Relaxed structures from a DFT study of a free-standing 1.43 nm thick (100) film of Cu (Fm-3m); 8 atomic layers

They can include metastable forms, forms that only their symmetry keeps from distorting, and reference structures, such as a clean host or a free molecule. Many lattices were held, and may come from another functional.

A film (8 Cu atoms), relaxed in PBEsol:
8
Lattice="2.5284 0 0 0 2.5284 0 0 0 27.5" pbc="T T F"
Cu 1.264 1.264 7.567
Cu 0 0 9.29
Cu 1.264 1.264 11.079
Cu 0 0 12.858
Cu 1.264 1.264 14.642
Cu 0 0 16.421
Cu 1.264 1.264 18.21
Cu 0 0 19.933

A film (8 Cu atoms), relaxed in r2SCAN:
8
Lattice="2.5284 0 0 0 2.5284 0 0 0 27.5" pbc="T T F"
Cu 1.264 1.264 7.494
Cu 0 0 9.235
Cu 1.264 1.264 11.04
Cu 0 0 12.847
Cu 1.264 1.264 14.653
Cu 0 0 16.46
Cu 1.264 1.264 18.265
Cu 0 0 20.006
